Relaxed crystal structures

GeNb2O7 (I4/mcm), relaxed in r2SCAN+rVV10:
{"group": "I4/mcm", "cell": {"a": 6.625, "c": 11.85}, "sites": [["Ge", "4b", 0, 0.5, 0.25], ["Nb", "8h", 0.1771, 0.6771, 0], ["O", "4c", 0, 0, 0], ["O", "8h", 0.3755, 0.8755, 0], ["O", "16l", 0.1493, 0.6493, 0.1604]]}

GeNb2O7 (C2/c), relaxed in r2SCAN+rVV10:
{"group": "C2/c", "cell": {"a": 16.915, "b": 4.751, "c": 5.447, "beta": 88.56}, "sites": [["Ge", "4c", 0.25, 0.25, 0], ["Nb", "8f", 0.3998, 0.2432, 0.656], ["O", "4e", 0, 0.409, 0.25], ["O", "8f", 0.2886, 0.5732, 0.2049], ["O", "8f", 0.3486, 0.0804, 0], ["O", "8f", 0.4255, 0.5661, 0.8819]]}

GeNb2O7 (Pnma), relaxed in r2SCAN+rVV10:
{"group": "Pbnm", "cell": {"a": 4.949, "b": 5.463, "c": 18.064}, "sites": [["Ge", "4c", 0.0674, 0.9677, 0.25], ["Nb", "8d", -0.0101, 0.8137, 0.0748], ["O", "4c", 0.1492, 0.277, 0.25], ["O", "8d", 0.8256, 0.1563, 0.0308], ["O", "8d", 0.3113, 0.046, 0.0956], ["O", "8d", 0.8731, 0.9019, 0.1714]]}

GeNb2O7 (C2), relaxed in r2SCAN+rVV10:
{"group": "C2", "cell": {"a": 9.408, "b": 3.849, "c": 7.042, "beta": 102.63}, "sites": [["Ge", "2b", 0, 0.75, 0.5], ["Nb", "4c", 0.1921, -0.0054, 0.1625], ["O", "2a", 0, 1.0217, 0], ["O", "4c", 0.284, 0.007, 0.8969], ["O", "4c", 0.3928, 1.0161, 0.3129], ["O", "4c", 0.1213, -0.0134, 0.3917]]}

GeNb2O7 (P21/c), relaxed in r2SCAN+rVV10:
{"group": "P2_1/c", "cell": {"a": 34.184, "b": 4.738, "c": 5.442, "beta": 89.07}, "sites": [["Ge", "4e", 0.034, -0.0037, 0.8482], ["Ge", "4e", 0.1017, 0.01, 0.5455], ["Nb", "4e", 0.1762, 0.9908, 0.2077], ["Nb", "4e", 0.2759, 0.985, 0.3886], ["Nb", "4e", 0.3581, 0.0147, 0.0248], ["Nb", "4e", 0.4589, 0.0143, 0.182], ["O", "4e", 0.0141, 0.8224, 0.1389], ["O", "4e", 0.0533, 0.3215, 0.059], ["O", "4e", 0.0824, 0.8218, 0.8355], ["O", "4e", 0.1217, 0.3219, 0.7543], ["O", "4e", 0.15, 0.8292, 0.549], ["O", "4e", 0.1892, 0.3146, 0.4364], ["O", "4e", 0.2254, 0.8379, 0.3112], ["O", "4e", 0.2651, 0.312, 0.1629], ["O", "4e", 0.3012, 0.8273, 0.0501], ["O", "4e", 0.3328, 0.1725, 0.3633], ["O", "4e", 0.3691, 0.6875, 0.2502], ["O", "4e", 0.4085, 0.1613, 0.1032], ["O", "4e", 0.4478, 0.6875, 0.9566], ["O", "4e", 0.4843, 0.1728, 0.8435]]}

GeNb2O7 (Pnna), relaxed in r2SCAN+rVV10:
{"group": "Pnna", "cell": {"a": 5.561, "b": 16.94, "c": 4.659}, "sites": [["Ge", "4d", 1.0044, 0.25, 0.25], ["Nb", "8e", 0.6632, 0.3996, 0.2482], ["O", "4c", 0.25, 0, 0.5828], ["O", "8e", 0.2175, 0.2935, 0.525], ["O", "8e", 0.9781, 0.3453, 0.0574], ["O", "8e", 0.905, 0.4291, 0.55]]}

GeNb2O7 (Cm), relaxed in r2SCAN+rVV10:
{"group": "Cm", "cell": {"a": 20.286, "b": 3.78, "c": 11.775, "beta": 120.63}, "sites": [["Nb", "2a", 0, 0, 0], ["Nb", "2a", 0.1823, 0, -0.0078], ["Nb", "2a", 0.8261, 0, 0.0329], ["Nb", "2a", 0.12, 0, 0.3726], ["Nb", "2a", 0.8811, 0, 0.6212], ["Ge", "2a", 0.298, 0, 0.3557], ["Nb", "2a", 0.7037, 0, 0.6506], ["Ge", "2a", 0.9251, 0, 0.3893], ["Ge", "2a", 0.0697, 0, 0.6246], ["O", "2a", 0.4927, 0, -0.0169], ["O", "2a", 0.0962, 0, 0.0086], ["O", "2a", 0.9019, 0, -0.0063], ["O", "2a", 0.2959, 0, 0.0084], ["O", "2a", 0.7105, 0, -0.003], ["O", "2a", 0.0497, 0, 0.1978], ["O", "2a", 0.9453, 0, 0.7951], ["O", "2a", 0.2442, 0, 0.1832], ["O", "2a", 0.7571, 0, 0.8231], ["O", "2a", 0.8837, 0, 0.2134], ["O", "2a", 0.1225, 0, 0.8019], ["O", "2a", 0.2114, 0, 0.3747], ["O", "2a", 0.7848, 0, 0.6145], ["O", "2a", 0.0268, 0, 0.4388], ["O", "2a", 0.9688, 0, 0.5783], ["O", "2a", 0.3987, 0, 0.3803], ["O", "2a", 0.5949, 0, 0.6273], ["O", "2a", 0.8239, 0, 0.3928], ["O", "2a", 0.173, 0, 0.6014], ["O", "2a", 0.3606, 0, 0.5624], ["O", "2a", 0.6279, 0, 0.4222]]}

GeNb2O7 (P1), relaxed in r2SCAN+rVV10:
{"group": "P1", "cell": {"a": 8.948, "b": 4.702, "c": 5.414, "alpha": 89.45, "beta": 90, "gamma": 74.58}, "sites": [["Ge", "1a", 0.5, 0, 0], ["Ge", "1a", 0.7782, 0.3601, 0.1712], ["Nb", "1a", 0.494, 0.5187, 0.4949], ["Nb", "1a", 0.8012, 0.8737, 0.68], ["Nb", "1a", 0.1715, 0.18, 0.2985], ["Nb", "1a", 0.1876, 0.6436, 0.8104], ["O", "1a", 0.9775, 0.4119, 0.2228], ["O", "1a", -0.0033, 0.5782, 0.7278], ["O", "1a", 0.5724, 0.2766, 0.1855], ["O", "1a", 0.4161, 0.7231, 0.7925], ["O", "1a", 0.5668, 0.1317, 0.7015], ["O", "1a", 0.4159, 0.8672, 0.279], ["O", "1a", 0.6923, 0.7095, -0.0107], ["O", "1a", 0.296, 0.2722, -0.0189], ["O", "1a", 0.7, 0.5757, 0.4728], ["O", "1a", 0.2883, 0.4285, 0.4747], ["O", "1a", 0.84, 0.1473, 0.8952], ["O", "1a", 0.1419, 0.8578, 0.0913], ["O", "1a", 0.8343, 0.034, 0.3859], ["O", "1a", 0.1462, 0.9883, 0.585]]}

GeNb2O7 (P21/c), relaxed in r2SCAN+rVV10:
{"group": "P2_1/c", "cell": {"a": 7.625, "b": 4.536, "c": 15.132, "beta": 124.08}, "sites": [["Ge", "4e", 0.2802, -0.0067, 0.1742], ["Nb", "4e", 0.3786, 0.4895, 0.37], ["Nb", "4e", 0.1435, 0.0047, 0.4551], ["O", "4e", 0.2488, 0.2097, 0.2676], ["O", "4e", 0.5254, 0.22, 0.2074], ["O", "4e", 0.8159, 0.2551, 0.133], ["O", "4e", 0.1054, 0.2737, 0.0639], ["O", "4e", 0.3882, 0.2396, 0.987], ["O", "4e", 0.6707, 0.2103, 0.9175], ["O", "4e", 0.943, 0.2386, 0.8536]]}

GeNb2O7 (P-1), relaxed in r2SCAN+rVV10:
{"group": "P-1", "cell": {"a": 5.339, "b": 5.997, "c": 7.19, "alpha": 113.88, "beta": 98.3, "gamma": 94.27}, "sites": [["Ge", "2i", 0.0654, 0.0602, 0.2172], ["Nb", "2i", 0.2456, 0.5711, 0.884], ["Nb", "2i", 0.3403, 0.715, 0.4202], ["O", "2i", 0.008, 0.7142, 0.1572], ["O", "2i", 0.1113, 0.3888, 0.2587], ["O", "2i", 0.1124, 0.8608, 0.576], ["O", "2i", 0.2218, 0.9452, 0.9794], ["O", "2i", 0.355, 0.0699, 0.3922], ["O", "2i", 0.3791, 0.5566, 0.6495], ["O", "2i", 0.4839, 0.6722, 0.1506]]}
